Relaxed surfaces of BaSnSb2 (P21/m)

Miller indices refer to the conventional cell with roughly a = 4.7 Å, b = 4.5 Å, c = 13.5 Å, beta = 99.1°. A slab's termination, or an adsorbate's site, needn't be the most stable one. Unless it was free, the lattice is the bulk crystal's, which may come from another functional.

A (101) slab (6 Ba, 12 Sb and 6 Sn atoms), relaxed in r2SCAN+rVV10:
24
Lattice="4.4345 0 0 0 14.717 0 0 0 26.9647" pbc="T T F"
Sn 1.109 5.982 7.624
Sb 3.326 7.886 8.107
Sb 3.326 13.265 8.455
Ba 3.326 1.91 9.303
Ba 1.109 10.479 9.422
Sb 1.109 4.457 10.311
Sb 1.109 13.913 10.256
Sn 3.326 6.495 10.582
Sn 1.109 8.212 12.096
Sb 3.326 10.325 12.33
Sb 3.326 0.82 12.63
Ba 3.326 4.328 13.276
Ba 1.109 12.861 13.689
Sb 1.109 1.652 14.334
Sb 1.109 6.864 14.635
Sn 3.326 8.978 14.868
Sn 1.109 10.694 16.382
Sb 3.326 3.277 16.709
Sb 3.326 12.733 16.654
Ba 3.326 6.711 17.542
Ba 1.109 0.562 17.662
Sb 1.109 3.924 18.51
Sb 1.109 9.303 18.858
Sn 3.326 11.208 19.341

A (10-4) slab (8 Ba, 16 Sb and 8 Sn atoms), relaxed in r2SCAN+rVV10 with the first 16 atoms held:
32
Lattice="4.4345 0 0 0 21.1828 0 0 0 28.5263" pbc="T T F"
Sn 3.326 18.723 11.851
Sb 3.326 8.322 12.327
Ba 1.109 3.142 12.679
Sb 1.109 14.795 12.68
Sb 3.326 0.205 12.921
Ba 3.326 11.858 12.922
Sb 1.109 6.679 13.274
Sn 1.109 17.46 13.75
Sn 3.326 14.814 14.776
Sb 3.326 4.412 15.252
Sb 1.109 10.886 15.605
Ba 1.109 20.416 15.604
Ba 3.326 7.949 15.847
Sb 3.326 17.479 15.846
Sb 1.109 2.77 16.199
Sn 1.109 13.551 16.675
Sn 1.109 2.562 8.815
Sb 3.326 12.244 9.475
Sb 1.109 18.741 9.804
Ba 1.109 6.901 9.892
Sb 3.326 4.089 9.98
Ba 3.326 15.757 10.196
Sb 1.109 10.572 10.266
Sn 1.109 0.219 10.865
Sn 3.326 10.872 17.662
Sb 3.326 0.52 18.261
Ba 1.109 16.517 18.33
Sb 1.109 7.002 18.546
Ba 3.326 4.191 18.634
Sb 3.326 13.533 18.723
Sb 1.109 20.03 19.051
Sn 3.326 8.529 19.712

A (21-3) slab (12 Ba, 24 Sb and 12 Sn atoms), relaxed in r2SCAN+rVV10 with the first 16 atoms held:
48
Lattice="10.1242 0 0 -2.7694 13.3566 0 0 0 27.0412" pbc="T T F"
Ba 1.854 4.34 11.964
Sn 2.459 7.776 11.994
Sb 4.049 1.469 12.264
Sb 5 6.176 12.538
Sb 3.179 10.515 12.471
Sb 6.9 1.865 12.745
Sn 5.72 8.915 13.015
Ba 6.326 12.351 13.045
Ba 8.093 5.007 13.996
Sn -1.425 8.443 14.026
Sb 0.164 2.136 14.296
Sb -0.706 11.181 14.503
Sb 1.115 6.843 14.57
Sb 3.015 2.532 14.777
Sn 1.835 9.582 15.047
Ba 2.441 13.018 15.077
Sn 0.185 6.366 7.931
Ba -0.051 2.948 8.108
Sb 0.782 9.17 8.421
Sb 1.75 0.036 8.518
Sb 2.743 4.892 8.46
Sn 3.123 7.574 9.091
Ba 3.876 11.083 9.129
Sb 4.436 0.59 9.362
Sn 6.168 7.155 9.909
Ba 5.731 3.727 9.981
Sb 8.026 0.872 10.234
Sb 6.993 9.85 10.432
Sb 8.876 5.441 10.456
Sb 0.689 1.171 10.917
Sn -0.601 8.174 10.925
Ba 0.021 11.531 11.139
Ba 4.274 5.827 15.902
Sb 6.375 2.83 16.125
Sn 4.896 9.183 16.117
Sb 7.426 7.508 16.609
Sb 5.543 11.916 16.585
Sb 9.163 3.129 16.808
Ba 1.333 0.274 17.06
Sn -1.874 10.202 17.132
Sb 2.628 3.411 17.679
Ba 0.418 6.275 17.913
Sn 1.172 9.784 17.95
Sb 5.314 3.966 18.523
Sb 3.513 8.188 18.62
Sb 1.551 12.466 18.581
Ba 7.116 1.053 18.933
Sn 4.109 10.992 19.11

A (102) slab (6 Ba, 12 Sb and 6 Sn atoms), relaxed in r2SCAN+rVV10:
24
Lattice="4.4345 0 0 0 17.6975 0 0 0 24.4751" pbc="T T F"
Sn 3.326 5.756 7.439
Ba 3.326 1.36 8.084
Sb 3.326 15.565 8.051
Sb 1.109 4.096 8.363
Sn 1.109 8.219 8.927
Sb 3.326 10.235 8.916
Sb 1.109 16.637 9.63
Ba 1.109 13.08 9.706
Ba 3.326 4.697 11.242
Sb 3.326 1.075 11.535
Sn 3.326 9.558 11.659
Sb 1.109 7.487 11.877
Sb 3.326 13.614 12.598
Sn 1.109 11.542 12.816
Sb 1.109 2.328 12.94
Ba 1.109 16.403 13.233
Sb 3.326 4.463 14.846
Ba 3.326 8.021 14.769
Sn 3.326 12.882 15.548
Sb 1.109 10.866 15.559
Sb 3.326 17.004 16.112
Ba 1.109 2.043 16.391
Sb 1.109 5.535 16.424
Sn 1.109 15.345 17.036
